Relaxed surfaces of Ti8O15 (C2/m)

Miller indices refer to the conventional cell with roughly a = 21.3 Å, b = 3.8 Å, c = 6.6 Å, beta = 108.6°. A slab's termination, or an adsorbate's site, needn't be the most stable one. Unless it was free, the lattice is the bulk crystal's, which may come from another functional.

A (201) slab (90 O and 48 Ti atoms), relaxed in r2SCAN:
138
Lattice="7.6749 0 0 -1.9188 14.2075 0 0 0 29.7525" pbc="T T F"
O 0.002 8.297 7.517
O 3.84 8.297 7.517
O 0 11.245 8.301
O 3.837 11.245 8.301
Ti 0.003 6.633 8.352
Ti 3.841 6.633 8.352
O 1.922 6.309 8.454
O 5.759 6.309 8.454
Ti 0 9.506 8.858
Ti 3.837 9.506 8.857
O 0.003 4.709 8.991
O 3.84 4.709 8.991
O 1.918 9.294 9.393
O 5.756 9.294 9.392
O 0.001 14.06 9.386
O 3.838 14.06 9.386
Ti 1.921 4.533 9.568
Ti 5.759 4.533 9.568
Ti 0 12.325 9.757
Ti 3.838 12.325 9.757
O 1.92 2.754 9.971
O 5.758 2.754 9.971
O -0.001 7.635 10.039
O 3.836 7.635 10.04
O 1.919 12.182 10.329
O 5.756 12.182 10.329
Ti 1.917 7.385 10.452
Ti 5.754 7.385 10.452
Ti 1.92 1.129 10.758
Ti 5.757 1.129 10.758
O 0 10.441 10.8
O 3.838 10.441 10.8
O 1.919 5.608 10.987
O 5.756 5.608 10.987
O 0.001 0.848 11.157
O 3.838 0.848 11.157
Ti 1.919 10.232 11.368
Ti 5.756 10.232 11.368
O 1.919 8.522 11.902
O 5.756 8.522 11.902
O 0 13.391 12.038
O 3.838 13.391 12.038
O 0 3.823 12.157
O 3.837 3.823 12.157
Ti 1.919 13.056 12.197
Ti 5.757 13.056 12.197
Ti -0.001 2.087 12.725
Ti 3.836 2.087 12.725
O 1.918 1.766 12.848
O 5.756 1.766 12.848
O 1.919 11.346 12.792
O 5.756 11.346 12.792
O 0 6.663 13.097
O 3.838 6.663 13.097
Ti 0 4.901 13.601
Ti 3.837 4.901 13.601
O -0.001 0.126 13.745
O 3.837 0.126 13.745
Ti -0.001 14.042 14.134
Ti 3.836 14.042 14.134
O 1.919 4.723 14.154
O 5.756 4.723 14.154
O 0.001 9.473 14.242
O 3.838 9.473 14.242
Ti 0.001 7.729 14.546
Ti 3.838 7.729 14.546
O 0 2.993 14.597
O 3.837 2.993 14.597
O 0 12.393 14.876
O 3.837 12.393 14.876
Ti 1.918 2.85 15.206
Ti 5.756 2.85 15.206
O 1.919 7.586 15.155
O 5.756 7.586 15.155
O 1.918 1.106 15.51
O 5.755 1.106 15.51
O 0 5.856 15.598
O 3.838 5.856 15.598
Ti 0.001 10.745 15.618
Ti 3.838 10.745 15.618
O 1.919 10.453 16.008
O 5.757 10.453 16.008
Ti 1.919 5.678 16.152
Ti 5.756 5.678 16.152
O 1.918 3.916 16.655
O 5.756 3.916 16.655
O 0 8.813 16.904
O 3.838 8.813 16.904
Ti 1.92 8.492 17.027
Ti 5.757 8.492 17.027
O 1.919 13.441 16.96
O 5.756 13.441 16.96
O 1.919 6.756 17.596
O 5.756 6.756 17.596
Ti 1.918 11.731 17.556
Ti 5.756 11.731 17.556
O 0 11.395 17.715
O 3.837 11.395 17.715
O 0 2.057 17.85
O 3.838 2.057 17.85
Ti 0 0.347 18.385
Ti 3.837 0.347 18.385
O 1.918 9.732 18.596
O 5.755 9.732 18.596
O 0 4.971 18.765
O 3.837 4.971 18.765
O 1.919 0.138 18.953
O 5.756 0.138 18.953
Ti -0.001 9.45 18.994
Ti 3.836 9.45 18.994
Ti 0.002 3.194 19.301
Ti 3.839 3.194 19.301
O 1.918 12.604 19.424
O 5.756 12.604 19.424
O 1.92 2.944 19.713
O 5.757 2.944 19.713
O -0.002 7.825 19.782
O 3.836 7.825 19.782
Ti 0 12.462 19.996
Ti 3.837 12.462 19.996
Ti -0.003 6.046 20.185
Ti 3.835 6.046 20.185
O 0 1.285 20.36
O 3.838 1.285 20.36
O -0.001 10.726 20.366
O 3.836 10.726 20.366
O 1.916 5.87 20.761
O 5.753 5.87 20.761
Ti 1.919 1.074 20.895
Ti 5.757 1.074 20.895
O -0.003 4.27 21.298
O 3.834 4.27 21.298
Ti 1.915 3.946 21.401
Ti 5.753 3.946 21.401
O 0 13.542 21.451
O 3.838 13.542 21.451
O 1.917 2.282 22.235
O 5.754 2.282 22.235

A (111) slab (60 O and 32 Ti atoms, net moment 4 μB), relaxed in r2SCAN:
92
Lattice="7.6707 0 0 1.7679 10.7912 0 0 0 27.216" pbc="T T F"
O 0.451 1.853 7.561
O 1.522 4.34 7.969
O 2.579 7.009 8.113
O 3.558 9.931 8.139
O 3.062 1.937 8.416
Ti 7.509 3.319 8.631
O 4.221 4.733 8.595
Ti 1.522 0.949 8.658
O 5.18 7.643 8.764
Ti 1.998 8.794 8.834
O 6.38 10.321 8.757
O 5.924 2.409 8.922
Ti 8.607 6.074 8.89
Ti 2.847 3.613 9.044
O 7.069 5.101 8.951
O 8.123 7.842 9.069
Ti 3.957 6.38 9.222
Ti 4.993 9.33 9.375
Ti 5.704 0.746 9.534
O 9.157 10.726 9.55
O 1.015 2.639 9.925
O 2.155 5.527 10.195
O 3.094 8.49 10.361
O 2.255 0.202 10.506
O 3.274 3.302 11.002
O 4.989 0.956 11.233
O 4.455 6.147 11.173
O 5.569 8.91 11.236
Ti 2.263 10.186 11.418
O 6.189 3.756 11.612
Ti 1.515 2.414 11.845
O 7.133 6.632 11.873
O 8.42 9.272 11.901
Ti 2.686 5.177 12.047
Ti 5.284 10.747 12.043
O 0.287 1.165 12.104
Ti 3.826 7.884 12.086
Ti 4.689 2.684 12.181
Ti 5.915 5.363 12.285
O 1.291 4.089 12.517
Ti 6.999 8.36 12.527
O 2.45 6.838 12.677
O 3.587 9.717 12.851
O 2.963 1.646 12.987
O 4.167 4.532 13.175
O 5.101 7.568 13.554
O 6.114 10.027 13.662
O 5.28 2.272 14.041
O 6.484 5.158 14.229
O 7.628 7.878 14.365
O 8.764 10.758 14.539
O 0.485 2.715 14.699
Ti 4.216 9.235 14.689
Ti 3.532 1.441 14.931
Ti 4.758 4.12 15.035
O 1.49 5.639 15.112
Ti 7.389 9.711 15.13
Ti 6.761 1.627 15.169
Ti 5.931 6.848 15.173
O 2.314 0.172 15.343
O 2.795 8.323 15.315
Ti 7.932 4.39 15.371
O 3.258 3.048 15.604
Ti 1.281 7.409 15.798
O 4.992 0.657 16.043
O 4.458 5.848 15.983
O 5.645 8.685 15.98
O 6.173 3.502 16.214
O 7.192 6.602 16.71
O 8.121 9.105 16.855
O 7.291 1.277 17.021
O 0.761 4.165 17.291
Ti 3.743 6.058 17.682
O 2.057 6.869 17.666
Ti 6.222 8.265 17.841
Ti 5.49 0.424 17.994
O 3.092 9.753 18.147
Ti 6.6 3.191 18.172
Ti 0.84 0.73 18.326
O 2.378 1.703 18.265
O 3.523 4.395 18.294
Ti 1.546 8.801 18.382
O 4.835 7.274 18.459
O 6.035 9.952 18.452
O 5.226 2.071 18.621
Ti 1.938 3.485 18.585
Ti 7.925 5.855 18.558
O 6.385 4.867 18.8
O 7.657 7.664 19.077
O 8.636 10.586 19.103
O 7.925 2.464 19.247
O 1.325 4.951 19.655

A (001) slab (60 O and 32 Ti atoms), relaxed in r2SCAN:
92
Lattice="7.6749 0 0 1.9187 10.7654 0 0 0 27.4021" pbc="T T F"
O 2 9.568 7.173
O 1.917 6.787 7.948
O 5.675 6.786 7.868
O 1.926 3.856 8.292
O 5.741 3.866 8.293
Ti 1.938 8.622 8.474
O 1.992 0.917 8.757
O 5.697 0.925 8.773
Ti 5.811 8.376 8.811
Ti 1.904 5.48 9.097
Ti 5.754 5.482 9.086
O 7.673 8.692 9.103
O 3.836 8.61 9.207
Ti 1.923 2.55 9.544
Ti 5.752 2.55 9.551
O 3.829 5.598 9.696
O 7.666 5.607 9.678
O 3.835 2.631 10.148
O 7.675 2.592 10.088
Ti 3.849 10.419 10.051
Ti 7.689 10.431 10.089
O 1.936 10.224 10.292
O 5.761 10.132 10.404
O 5.763 7.336 10.514
O 1.897 7.423 10.753
O 5.752 4.238 10.892
O 1.915 4.253 10.903
Ti 3.802 7.285 10.937
Ti 7.69 7.184 11.013
O 1.97 1.26 11.323
O 5.706 1.282 11.336
Ti 7.67 4.266 11.481
Ti 3.839 4.402 11.452
O 7.623 9.031 11.815
O 3.894 9.052 11.846
Ti 7.678 1.282 11.869
Ti 3.837 1.508 11.937
O 7.637 5.904 12.276
O 3.875 5.996 12.25
Ti 1.919 8.869 12.292
Ti 5.762 9.217 12.404
O 7.679 2.937 12.687
O 3.831 3.079 12.748
O 1.91 10.685 12.949
O 3.848 0.089 13.105
O 1.897 7.781 13.724
O 5.778 7.919 13.679
O 1.908 4.846 14.298
O 5.765 5.015 14.454
O 1.925 1.856 14.654
O 5.752 1.997 14.715
Ti 1.912 6.483 14.998
Ti 5.756 6.831 15.111
O 7.713 9.796 15.126
O 3.8 9.704 15.152
Ti 1.919 3.427 15.465
Ti 5.753 3.653 15.533
O 3.781 6.648 15.556
O 7.727 6.669 15.587
Ti 5.761 0.669 15.921
Ti 1.917 0.532 15.95
O 3.786 3.674 16.079
O 7.725 3.653 16.066
Ti 7.66 8.515 16.389
O 3.842 0.681 16.499
O 7.679 0.696 16.511
Ti 3.873 8.415 16.465
O 5.777 8.277 16.649
O 1.912 8.364 16.888
O 1.914 5.568 16.998
O 5.739 5.476 17.11
O 1.921 2.304 17.254
O 5.756 2.343 17.314
Ti 7.66 5.269 17.313
Ti 3.826 5.281 17.352
O 3.846 10.102 17.706
O 7.684 10.093 17.724
Ti 3.833 2.384 17.858
Ti 7.679 2.385 17.851
O 3.839 7.09 18.195
O 7.676 7.008 18.3
Ti 1.921 10.218 18.316
Ti 5.77 10.22 18.305
O 3.765 4.017 18.645
O 7.734 4.01 18.629
Ti 1.863 7.324 18.591
Ti 5.736 7.078 18.928
O 3.83 1.078 19.11
O 7.69 1.068 19.109
O 2 8.914 19.534
O 5.758 8.913 19.454
O 5.675 6.132 20.229

A (20-1) slab (60 O and 32 Ti atoms), relaxed in r2SCAN:
92
Lattice="7.6749 0 0 -1.9187 10.8701 0 0 0 29.0036" pbc="T T F"
O 1.918 5.478 7.174
O 5.756 5.481 7.175
Ti 1.918 5.329 8.774
Ti 5.756 5.331 8.775
O 1.919 7.72 9.192
O 5.756 7.718 9.195
O -0.001 9.664 9.176
O 3.838 9.664 9.176
O 1.918 3.455 9.268
O 5.756 3.456 9.268
O 0.001 5.748 9.377
O 3.836 5.748 9.377
Ti 0 7.717 9.607
Ti 3.837 7.716 9.606
Ti 1.919 9.632 9.632
Ti 5.756 9.63 9.633
Ti 1.919 3.173 10.981
Ti 5.756 3.173 10.981
O 1.919 1.32 11.306
O 5.756 1.32 11.305
O 1.919 5.24 11.285
O 5.756 5.241 11.284
O 0.001 7.432 11.362
O 3.836 7.432 11.362
O 1.919 9.774 11.38
O 5.755 9.774 11.38
O 0 3.489 11.489
O 3.837 3.489 11.488
Ti 0 5.615 11.599
Ti 3.837 5.615 11.599
Ti 1.919 1.013 13.07
Ti 5.756 1.014 13.069
Ti 1.919 9.643 13.227
Ti 5.756 9.643 13.228
O 1.919 3.027 13.289
O 5.756 3.027 13.288
O 0 5.275 13.407
O 3.837 5.275 13.407
O 0 0.972 13.528
O 3.838 0.972 13.528
Ti 0 3.509 13.642
Ti 3.838 3.509 13.642
O 1.919 7.863 13.638
O 5.756 7.863 13.638
O 0 9.933 13.567
O 3.837 9.933 13.567
O 1.919 0.937 15.436
O 5.756 0.937 15.437
O 0 3.007 15.365
O 3.837 3.007 15.365
Ti 1.919 7.361 15.362
Ti 5.756 7.361 15.362
O 1.919 9.898 15.475
O 5.756 9.898 15.475
O 1.919 5.596 15.597
O 5.756 5.596 15.597
O 0 7.844 15.715
O 3.837 7.844 15.715
Ti 0 1.227 15.776
Ti 3.837 1.227 15.777
Ti 0 9.857 15.934
Ti 3.837 9.857 15.934
Ti 1.919 5.256 17.405
Ti 5.756 5.256 17.405
O 1.919 7.381 17.515
O 5.756 7.381 17.515
O 0.001 1.096 17.623
O 3.837 1.096 17.624
O 1.92 3.438 17.642
O 5.755 3.438 17.642
O 0 5.629 17.72
O 3.837 5.63 17.719
O 0 9.55 17.699
O 3.838 9.55 17.698
Ti 0 7.697 18.023
Ti 3.838 7.697 18.023
Ti 0 1.24 19.37
Ti 3.837 1.238 19.371
Ti 1.919 3.154 19.397
Ti 5.756 3.153 19.397
O 1.92 5.122 19.627
O 5.755 5.122 19.627
O 0 7.414 19.736
O 3.838 7.415 19.735
O 1.918 1.206 19.828
O 5.757 1.206 19.828
O 3.838 3.15 19.811
O 0 3.152 19.809
Ti 0 5.539 20.229
Ti 3.838 5.541 20.229
O 0 5.39 21.829
O 3.838 5.392 21.83

A (310) slab (120 O and 64 Ti atoms), relaxed in r2SCAN:
184
Lattice="12.3001 0 0 3.7707 12.7372 0 0 0 28.9376" pbc="T T F"
O 7.062 4.594 6.961
O 8.948 10.962 6.961
O 4.101 4.444 7.475
O 5.986 10.813 7.475
Ti 8.521 4.323 8.049
Ti 10.406 10.691 8.049
Ti 5.689 4.224 8.172
Ti 7.574 10.592 8.172
O 8.607 2.554 8.382
O 10.313 4.416 8.431
O 10.493 8.922 8.382
O 12.198 10.784 8.431
O 5.89 2.495 8.73
O 7.776 8.863 8.729
O 1.248 0.303 8.926
O 3.133 6.672 8.926
Ti 3.119 4.666 9.134
Ti 5.004 11.034 9.134
O 2.818 2.809 9.365
O 4.703 9.177 9.365
Ti 10.468 2.864 9.457
O 7.438 4.563 9.509
Ti 12.353 9.233 9.458
O 9.323 10.931 9.509
O 10.498 0.9 9.603
O 12.384 7.268 9.603
Ti 2.784 1.114 9.859
Ti 7.295 2.38 9.864
O 4.871 4.94 9.946
Ti 4.669 7.482 9.86
Ti 9.181 8.749 9.864
O 6.756 11.307 9.946
O 12.167 2.728 9.985
O 14.053 9.096 9.984
O 7.686 0.668 10.255
Ti 12.342 0.905 10.317
O 9.571 7.036 10.255
Ti 14.228 7.274 10.317
O 4.484 0.613 10.612
O 6.37 6.982 10.613
O 1.934 5.144 10.715
O 3.819 11.513 10.715
O 9.26 2.808 10.883
O 11.145 9.176 10.884
Ti 9.3 0.554 11.102
Ti 11.186 6.922 11.103
Ti 6.717 5.356 11.216
Ti 8.602 11.724 11.215
O 1.768 0.773 11.429
O 3.653 7.142 11.429
O 11.56 5.263 11.507
O 13.445 11.632 11.507
O 6.737 3.143 11.57
O 8.622 9.511 11.57
Ti 3.704 4.921 11.708
Ti 5.589 11.289 11.708
O 3.943 3.153 12.135
O 8.29 5.187 12.148
O 5.828 9.521 12.136
O 10.175 11.556 12.147
O 11.443 0.88 12.164
O 13.328 7.249 12.165
Ti 13.235 4.966 12.379
Ti 15.12 11.334 12.379
Ti 8.67 3.486 12.64
Ti 10.556 9.855 12.64
O 5.477 5.164 12.744
O 7.362 11.533 12.744
O 0.972 3.203 12.768
O 2.857 9.572 12.768
O 8.717 1.263 12.911
O 10.602 7.632 12.911
Ti 5.472 2.969 13.058
Ti 7.358 9.338 13.058
Ti 1.032 1.439 13.172
Ti 2.917 7.808 13.172
O 2.729 5.524 13.348
O 4.614 11.893 13.348
O 5.788 1.233 13.519
O 10.256 3.273 13.466
O 7.673 7.601 13.519
O 12.141 9.641 13.466
Ti 10.54 1.5 13.805
Ti 12.426 7.869 13.805
O 2.653 1.106 14.065
O 7.425 3.207 14.113
O 12.455 5.649 14.138
O 4.539 7.475 14.066
O 9.31 9.576 14.113
O 14.34 12.018 14.138
Ti 7.375 1.057 14.372
Ti 9.261 7.426 14.372
Ti 5.014 5.843 14.565
Ti 6.899 12.212 14.565
O 12.235 1.251 14.8
O 4.964 3.693 14.824
O 14.121 7.62 14.8
O 6.85 10.062 14.824
O 9.737 5.794 14.872
O 11.622 12.163 14.872
Ti 1.849 5.401 15.133
Ti 3.735 11.769 15.133
O 6.602 5.668 15.418
O 8.487 12.036 15.418
O 2.134 3.628 15.472
O 4.019 9.996 15.472
O 9.661 1.376 15.589
O 11.546 7.745 15.59
Ti 11.358 5.461 15.766
Ti 13.243 11.829 15.765
Ti 6.917 3.931 15.88
Ti 8.803 10.3 15.879
O 3.673 5.637 16.027
O 5.558 12.005 16.027
O 6.913 1.736 16.194
O 11.418 3.697 16.17
O 8.798 8.105 16.194
O 13.303 10.066 16.17
Ti 3.719 3.414 16.297
Ti 5.605 9.782 16.297
Ti 11.455 1.934 16.559
Ti 13.34 8.303 16.559
O 4.099 1.713 16.79
O 8.447 3.748 16.802
O 13.247 6.02 16.773
O 5.985 8.082 16.79
O 10.332 10.117 16.802
O 15.132 12.389 16.773
Ti 8.686 1.979 17.229
Ti 10.571 8.348 17.229
O 0.829 1.637 17.43
O 5.652 3.758 17.367
O 2.715 8.006 17.431
O 7.538 10.127 17.367
O 10.622 6.127 17.509
O 12.507 12.496 17.509
Ti 5.673 1.545 17.722
Ti 7.558 7.914 17.722
Ti 3.089 6.347 17.835
Ti 4.974 12.715 17.835
O 3.13 4.092 18.054
O 5.015 10.461 18.054
O 10.456 1.756 18.223
O 12.341 8.125 18.223
O 7.906 6.287 18.325
O 9.79 12.655 18.325
Ti 12.347 5.995 18.621
Ti 14.233 12.363 18.621
O 4.704 6.232 18.683
O 6.589 12.601 18.682
O 7.519 1.961 18.992
O 12.522 4.173 18.953
O 9.404 8.33 18.992
O 14.408 10.541 18.953
Ti 5.094 4.52 19.074
Ti 9.606 5.786 19.078
Ti 6.98 10.889 19.074
Ti 11.491 12.155 19.078
O 1.891 6.001 19.335
O 3.777 12.369 19.334
O 4.952 2.337 19.428
O 6.838 8.706 19.429
Ti 1.922 4.036 19.48
Ti 3.807 10.405 19.48
O 9.572 4.092 19.573
O 11.457 10.461 19.573
Ti 9.271 2.234 19.804
Ti 11.156 8.603 19.804
O 9.256 0.228 20.012
O 11.141 6.597 20.012
O 6.499 4.406 20.208
O 8.384 10.775 20.208
O 2.077 2.484 20.506
O 3.962 8.853 20.506
O 3.783 4.346 20.555
O 5.668 10.715 20.555
Ti 6.701 2.676 20.766
Ti 8.586 9.046 20.766
Ti 3.869 2.577 20.889
Ti 5.754 8.946 20.889
O 8.289 2.456 21.463
O 10.174 8.825 21.463
O 5.327 2.306 21.977
O 7.213 8.675 21.977

A (20-1) slab (60 O and 32 Ti atoms), relaxed in r2SCAN:
92
Lattice="7.6749 0 0 -1.9187 10.8701 0 0 0 25.6142" pbc="T T F"
O 0 7.883 7.086
O 3.837 7.883 7.087
O 1.918 0.697 7.405
O 5.756 0.697 7.405
O 0 2.896 7.383
O 3.837 2.896 7.383
Ti 1.918 7.491 7.422
Ti 5.756 7.491 7.422
O 1.918 9.621 7.405
O 5.756 9.621 7.405
O 1.918 5.65 7.54
O 5.756 5.65 7.54
Ti 0 1.329 7.769
Ti 3.837 1.329 7.769
Ti 0 9.715 7.782
Ti 3.837 9.715 7.782
Ti 1.919 5.179 9.264
Ti 5.756 5.179 9.264
O 1.919 7.355 9.455
O 5.756 7.355 9.455
O 0 9.401 9.542
O 3.837 9.402 9.542
O 0 1.09 9.652
O 3.837 1.09 9.652
O 1.919 3.417 9.663
O 5.756 3.417 9.663
O 0 5.613 9.731
O 3.837 5.613 9.731
Ti 0 7.639 10.03
Ti 3.837 7.64 10.03
Ti 0 0.997 11.387
Ti 3.837 0.997 11.387
Ti 1.919 3.144 11.457
Ti 5.756 3.144 11.457
O 1.919 5.188 11.551
O 5.756 5.188 11.552
O 0 3.147 11.823
O 3.837 3.147 11.823
O 0 7.333 11.754
O 3.837 7.333 11.754
O 1.919 1.176 11.872
O 5.756 1.176 11.872
O 1.919 10.016 11.897
O 5.756 10.016 11.897
Ti 0 5.477 12.018
Ti 3.837 5.477 12.018
Ti 1.919 9.66 13.596
Ti 5.756 9.66 13.596
O 1.919 3.091 13.742
O 5.756 3.091 13.742
O 0 5.121 13.718
O 3.837 5.121 13.718
O 0 1.12 13.792
O 3.837 1.12 13.791
O 1.919 7.804 13.86
O 5.756 7.804 13.86
O 0 9.949 14.063
O 3.838 9.949 14.063
Ti 1.919 1.122 14.157
Ti 5.756 1.122 14.158
Ti 0 3.27 14.227
Ti 3.838 3.27 14.227
Ti 1.919 7.497 15.584
Ti 5.756 7.497 15.584
O 1.919 9.524 15.884
O 5.756 9.524 15.884
O 1.919 0.849 15.951
O 5.756 0.849 15.951
O 0 3.177 15.962
O 3.838 3.177 15.962
O 1.919 5.735 16.072
O 5.757 5.735 16.072
O 0 7.782 16.159
O 3.838 7.782 16.159
Ti 0 9.958 16.35
Ti 3.838 9.958 16.35
Ti 0 2.937 17.846
Ti 3.838 2.937 17.846
Ti 1.919 5.422 17.832
Ti 5.757 5.422 17.832
O 0 9.487 18.074
O 3.838 9.487 18.074
O 0 1.371 18.231
O 3.838 1.371 18.231
O 1.919 3.57 18.209
O 5.757 3.57 18.209
O 0 5.516 18.209
O 3.838 5.516 18.209
Ti 0 7.646 18.192
Ti 3.838 7.646 18.192
O 1.919 7.254 18.527
O 5.757 7.253 18.528

A (31-3) slab (90 O and 48 Ti atoms, net moment 2 μB), relaxed in r2SCAN with the first 89 atoms held:
138
Lattice="12.2077 0 0 5.0654 11.2087 0 0 0 31.1354" pbc="T T F"
Ti 3.834 5.837 11.809
O 6.76 2.55 11.947
O 5.245 6.918 12.05
O 11.668 3.242 12.162
Ti 8.849 6.716 12.195
O 11.201 10.881 12.193
O 4.666 4.086 12.318
Ti 7.544 0.761 12.446
O 11.168 0.603 12.637
Ti 8.203 3.91 12.564
O 9.819 5.084 12.746
Ti 12.785 1.777 12.819
Ti 13.443 4.926 12.937
O 4.114 1.601 13.065
O 15.661 9.12 13.102
O 9.319 2.445 13.221
O 14.852 6.015 13.19
Ti 4.996 10.179 13.188
O 8.6 9.978 13.333
O 2.019 3.137 13.436
Ti 10.011 11.059 13.574
Ti 5.644 3.048 13.726
O 7.827 7.054 13.65
O 13.635 10.97 13.865
O 7.055 4.13 13.967
O 1.27 0.453 14.079
Ti 10.659 3.928 14.112
O 13.01 8.093 14.11
O 6.475 1.297 14.235
O 12.201 4.988 14.198
Ti 14.419 9.181 14.364
Ti 10.012 1.121 14.481
O 5.835 9.024 14.555
O 11.628 2.295 14.663
Ti 7.452 10.198 14.737
Ti 3.045 2.138 14.854
O 5.262 6.331 15.02
O 10.989 10.021 14.983
O 4.454 3.226 15.108
Ti 6.805 7.391 15.106
O 16.194 10.866 15.139
O 10.409 7.189 15.25
O 3.829 0.349 15.353
Ti 11.82 8.27 15.492
Ti 7.453 0.26 15.644
O 9.637 4.265 15.568
O 15.444 8.181 15.782
O 8.864 1.341 15.885
Ti 12.468 1.139 16.03
O 2.612 5.304 16.028
O 8.145 8.873 15.997
O 1.803 2.199 16.116
O 13.35 9.718 16.152
Ti 4.02 6.393 16.281
Ti 4.679 9.542 16.399
O 7.645 6.235 16.472
O 6.296 10.715 16.581
Ti 9.261 7.409 16.654
Ti 9.92 10.558 16.771
O 7.072 3.543 16.937
O 12.798 7.233 16.9
O 6.263 0.438 17.025
Ti 8.615 4.603 17.023
O 5.796 8.077 17.056
O 12.219 4.401 17.168
O 10.704 8.769 17.271
Ti 13.63 5.482 17.409
O 11.446 1.477 17.485
Ti 14.328 8.68 17.561
O 5.046 5.393 17.7
O 15.739 9.762 17.802
O 4.421 2.516 17.945
O 9.954 6.085 17.914
Ti 7.135 9.56 17.947
O 8.678 10.62 18.033
O 15.16 6.929 18.07
Ti 5.83 3.604 18.199
Ti 6.489 6.753 18.316
O 9.454 3.447 18.39
O 8.105 7.927 18.498
Ti 11.071 4.621 18.572
Ti 11.729 7.77 18.689
O 2.4 4.445 18.818
Ti 10.424 1.814 18.94
O 13.138 8.858 18.943
O 7.605 5.289 18.974
O 1.82 1.612 19.085
O 12.513 5.981 19.188
Ti 3.231 2.694 19.327
O 14.618 5.767 8.349
Ti 3.926 6.546 9.114
O 6.901 3.753 9.201
O 5.227 7.826 9.253
O 12.126 4.494 9.416
O 11.205 1.248 9.83
Ti 8.395 4.723 9.764
Ti 13.635 5.357 9.863
O 4.724 5.181 9.977
O 4.406 2.4 10.296
O 9.837 5.974 10.296
Ti 5.708 3.599 10.548
O 15.034 6.854 10.541
O 9.494 3.441 10.631
Ti 11.046 4.722 10.9
Ti 6.105 8.098 10.898
O 7.848 7.832 10.981
O 8.683 0.646 11.14
Ti 10.327 1.655 11.124
O 2.348 4.283 11.087
O 1.755 1.515 11.429
O 7.517 5.235 11.375
O 12.529 5.827 11.495
Ti 3.169 2.57 11.66
O 5.82 9.718 11.685
Ti 3.896 5.955 19.477
O 6.31 10.002 19.46
O 6.737 2.689 19.621
O 11.728 3.247 19.724
Ti 9.109 6.656 19.687
O 5.354 6.996 19.731
O 4.713 4.25 20.044
O 10.492 7.838 19.989
O 11.361 0.673 20.127
Ti 0.923 0.436 20.19
Ti 8.181 3.715 20.301
O 4.3 1.676 20.578
Ti 13.611 4.88 20.604
O 9.663 5.067 20.658
O 14.91 6.119 20.845
O 9.402 2.504 20.874
O 2.312 3.349 21.194
Ti 5.562 3.127 21.281
Ti 10.88 3.766 21.334
O 1.759 0.643 21.831
O 7.115 3.978 21.754
O 12.299 4.758 21.904
Ti 3.099 1.911 21.999
O 4.602 2.773 22.78
